Relaxed point defects in CdTe (F-43m)

Each is one defect in a periodic cell, named by the atoms that it adds and removes. Nearby atoms may have rearranged, and its site needn't be the most stable one. Unless it was free, the lattice is the bulk crystal's, which may come from another functional.

One interstitial Br atom (BrCd27Te27, charge +1), relaxed in r2SCAN:
55
Lattice="9.8365 0 -9.8365 0 9.8365 -9.8365 9.8365 9.8365 0" pbc="T T T"
Te 18.257 17.874 -18.257
Te 14.771 14.723 -17.999
Te 11.576 11.589 -17.936
Cd 16.652 19.637 -16.645
Cd 13.107 16.386 -16.388
Te 15.008 18.014 -15.008
Te 11.491 8.129 -14.782
Te 8.259 11.411 -14.838
Te 18.002 14.72 -14.771
Te 14.725 11.484 -14.727
Te 11.448 14.812 -14.683
Cd 9.866 9.799 -13.152
Cd 6.572 13.014 -13.213
Cd 6.56 6.547 -13.109
Cd 13.088 13.141 -13.085
Br 12.666 17.771 -12.644
Te 17.938 11.586 -11.577
Te 11.497 4.91 -11.499
Te 14.778 8.129 -11.495
Te 8.224 8.156 -11.51
Te 11.496 11.403 -11.498
Te 14.689 14.809 -11.452
Te 4.974 11.474 -11.441
Te 8.114 14.524 -11.448
Te 10.729 17.715 -10.725
Cd 6.511 3.368 -9.86
Cd 6.58 9.751 -9.864
Cd 13.153 9.798 -9.864
Cd 6.533 16.286 -9.884
Cd 9.773 0.533 -9.771
Cd 9.848 6.543 -9.848
Cd 9.828 12.96 -9.83
Cd 3.236 6.421 -9.593
Te 14.841 11.405 -8.261
Te 8.206 4.911 -8.21
Te 4.902 8.178 -8.19
Te 11.507 8.156 -8.225
Te 8.17 11.364 -8.174
Te 11.451 14.517 -8.119
Cd 6.57 6.548 -6.569
Cd 9.86 9.749 -6.581
Cd 13.214 13.002 -6.57
Cd 6.562 13.052 -6.559
Cd 9.859 3.372 -6.509
Cd 3.299 9.811 -6.518
Cd 9.891 16.279 -6.534
Te 4.948 4.854 -4.954
Te 11.443 11.463 -4.974
Te 8.186 8.178 -4.902
Cd 3.77 0.438 -3.765
Cd 0.033 3.332 -3.314
Cd 3.318 6.517 -3.319
Cd 6.519 9.813 -3.295
Cd 9.596 6.429 -3.225
Cd 3.314 3.337 -0.026

One interstitial Br atom (BrCd27Te27, atomic moments summing to 0.7 μB), loosely relaxed in r2SCAN:
55
Lattice="9.8365 0 -9.8365 0 9.8365 -9.8365 9.8365 9.8365 0" pbc="T T T"
Te 11.541 11.521 -18.006
Te 14.766 14.71 -18.013
Te 18.048 17.999 -18.038
Cd 13.154 16.416 -16.383
Te 15.074 18.055 -15.088
Te 11.485 8.142 -14.787
Te 8.279 11.498 -14.776
Te 18.016 14.709 -14.762
Te 14.74 11.457 -14.734
Te 11.481 14.778 -14.747
Cd 6.529 13.031 -13.159
Cd 16.378 16.421 -13.166
Cd 9.878 9.817 -13.147
Cd 13.108 13.139 -13.102
Cd 9.724 16.297 -13.075
Br 12.737 17.655 -12.725
Te 11.504 4.919 -11.501
Te 14.795 8.143 -11.475
Te 8.218 8.167 -11.524
Te 4.937 11.438 -11.452
Te 11.487 11.445 -11.487
Te 18.012 11.522 -11.537
Te 8.09 14.563 -11.468
Te 14.748 14.782 -11.485
Te 10.59 17.427 -10.599
Cd 6.56 3.345 -9.894
Cd 9.851 6.561 -9.856
Cd 6.574 9.76 -9.858
Cd 13.152 9.819 -9.873
Cd 9.803 0.263 -9.796
Cd 9.815 13.042 -9.816
Cd 6.581 16.33 -9.822
Cd 13.074 16.305 -9.729
Te 14.777 11.5 -8.278
Te 8.217 4.912 -8.22
Te 4.904 8.156 -8.205
Te 11.516 8.168 -8.226
Te 8.181 11.375 -8.183
Te 11.469 14.565 -8.099
Cd 6.745 0.181 -6.745
Cd 9.891 3.344 -6.558
Cd 6.569 6.539 -6.571
Cd 9.857 9.758 -6.573
Cd 6.565 13.057 -6.558
Cd 9.838 16.326 -6.568
Cd 3.294 9.816 -6.548
Cd 13.152 13.03 -6.53
Te 4.935 4.868 -4.942
Te 8.2 8.155 -4.906
Te 11.448 11.435 -4.938
Cd 3.741 0.305 -3.741
Cd 0.034 3.313 -3.297
Cd 3.325 6.552 -3.311
Cd 6.558 9.815 -3.284
Cd 3.304 3.312 -0.027
